Relaxed crystal structures

AgCuSiTe3 (Cc), relaxed in r2SCAN+rVV10:
{"group": "Cc", "cell": {"a": 7.411, "b": 12.857, "c": 7.439, "beta": 110.77}, "sites": [["Ag", "4a", 0.375, 0.2473, 0.625], ["Cu", "4a", 0.3804, 0.415, 0.1389], ["Si", "4a", 0.3567, 0.082, 0.1118], ["Te", "4a", 0.5062, 0.0736, 0.4907], ["Te", "4a", 0.4957, 0.4273, 0.5038], ["Te", "4a", 0.4776, 0.2463, 0.0196]]}

AgCuSiTe3 (Cc), relaxed in r2SCANh:
{"group": "Cc", "cell": {"a": 7.444, "b": 12.939, "c": 7.454, "beta": 110.49}, "sites": [["Ag", "4a", 0.375, 0.2479, 0.625], ["Cu", "4a", 0.3814, 0.4141, 0.1382], ["Si", "4a", 0.3556, 0.0812, 0.1108], ["Te", "4a", 0.5038, 0.0728, 0.4876], ["Te", "4a", 0.4981, 0.4276, 0.5041], ["Te", "4a", 0.4773, 0.2441, 0.0204]]}

CuAgAsP3 (P21), relaxed in r2SCAN+rVV10:
{"group": "P2_1", "cell": {"a": 6.01, "b": 5.029, "c": 7.788, "beta": 112.57}, "sites": [["Ag", "2a", 0.1622, 0.455, 0.175], ["Cu", "2a", 0.8559, 0.5462, 0.3383], ["P", "2a", 0.2526, 0.7765, 0.4644], ["As", "2a", 0.7426, 0.223, 0.066], ["P", "2a", 0.4158, 0.0793, 0.338], ["P", "2a", 0.598, 0.8665, 0.1791]]}

LiCuAs3P (P21), relaxed in r2SCAN+rVV10:
{"group": "P2_1", "cell": {"a": 5.906, "b": 5.138, "c": 8.182, "beta": 113.22}, "sites": [["Li", "2a", 0.1626, 0.46, 0.1789], ["Cu", "2a", 0.8668, 0.4745, 0.3383], ["P", "2a", 0.2329, 0.7258, 0.4669], ["As", "2a", 0.7721, 0.1822, 0.0761], ["As", "2a", 0.391, 0.0516, 0.3349], ["As", "2a", 0.598, 0.8135, 0.1729]]}

LiCuAsP3 (P21), relaxed in r2SCAN+rVV10:
{"group": "P2_1", "cell": {"a": 5.812, "b": 4.983, "c": 7.818, "beta": 112.74}, "sites": [["Li", "2a", 0.1687, 0.46, 0.1814], ["Cu", "2a", 0.8557, 0.5359, 0.3332], ["P", "2a", 0.247, 0.7639, 0.4667], ["As", "2a", 0.7595, 0.2154, 0.0701], ["P", "2a", 0.4059, 0.0702, 0.3363], ["P", "2a", 0.5922, 0.8604, 0.174]]}

LiCuAsP3 (P-1), relaxed in r2SCAN+rVV10:
{"group": "P-1", "cell": {"a": 6.08, "b": 4.918, "c": 7.722, "alpha": 88.83, "beta": 114.76, "gamma": 95.36}, "sites": [["Cu", "2i", 0.1468, 0.4203, 0.429], ["Li", "2i", 0.1153, -0.0083, 0.8821], ["P", "2i", 0.2606, 0.7413, 0.682], ["As", "2i", 0.2431, 0.6853, 0.1952], ["P", "2i", 0.403, 0.0986, 0.5738], ["P", "2i", 0.4125, 0.3716, 0.0778]]}

CuAgAsP3 (P-1), relaxed in r2SCAN+rVV10:
{"group": "P-1", "cell": {"a": 6.103, "b": 4.985, "c": 7.749, "alpha": 89.72, "beta": 114.08, "gamma": 94.99}, "sites": [["Cu", "2i", 0.1439, 0.4067, 0.4296], ["Ag", "2i", 0.1314, -0.0147, 0.8909], ["P", "2i", 0.2647, 0.7385, 0.6804], ["As", "2i", 0.2439, 0.6793, 0.2041], ["P", "2i", 0.4041, 0.0969, 0.5753], ["P", "2i", 0.4152, 0.3756, 0.0796]]}

CuAgAsP3 (P-1), relaxed in r2SCAN+rVV10:
{"group": "P-1", "cell": {"a": 5.99, "b": 4.952, "c": 7.918, "alpha": 89.38, "beta": 112.88, "gamma": 94.21}, "sites": [["Cu", "2i", 0.1522, 0.4317, 0.4283], ["Ag", "2i", 0.0964, -0.0209, 0.8715], ["P", "2i", 0.2563, 0.7496, 0.6767], ["P", "2i", 0.2538, 0.7016, 0.2213], ["P", "2i", 0.4072, 0.1076, 0.5747], ["As", "2i", 0.3962, 0.3738, 0.0868]]}

CuAuAsP3 (P-1), relaxed in r2SCAN+rVV10:
{"group": "P-1", "cell": {"a": 6.063, "b": 4.996, "c": 7.718, "alpha": 90.03, "beta": 113.43, "gamma": 94.5}, "sites": [["Cu", "2i", 0.1435, 0.4085, 0.4335], ["Au", "2i", 0.1512, -0.0072, 0.9016], ["P", "2i", 0.263, 0.7488, 0.6869], ["As", "2i", 0.2397, 0.6814, 0.2063], ["P", "2i", 0.4059, 0.1, 0.5766], ["P", "2i", 0.4134, 0.377, 0.0794]]}

LiCuAsP3 (Pc), relaxed in r2SCAN+rVV10:
{"group": "Pc", "cell": {"a": 6.074, "b": 4.92, "c": 7.642, "beta": 113.55}, "sites": [["Li", "2a", 0.16, 0.1943, 0.42], ["As", "2a", 0.2752, 0.5188, 0.7076], ["P", "2a", 0.4483, 0.8605, 0.5967], ["Cu", "2a", 0.8607, 0.2681, 0.5866], ["P", "2a", 0.7714, 0.9624, 0.3214], ["P", "2a", 0.628, 0.6324, 0.4416]]}

CuAgAsP3 (P21/c), relaxed in r2SCAN+rVV10:
{"group": "P2_1/n", "cell": {"a": 12.223, "b": 4.993, "c": 7.728, "beta": 114.92}, "sites": [["Cu", "4e", 0.0718, 0.3884, 0.4318], ["Ag", "4e", 0.0639, 0.9647, 0.8884], ["P", "4e", 0.1338, 0.7098, 0.677], ["As", "4e", 0.1214, 0.6457, 0.2061], ["P", "4e", 0.2041, 0.0584, 0.5805], ["P", "4e", 0.2041, 0.3361, 0.0697]]}
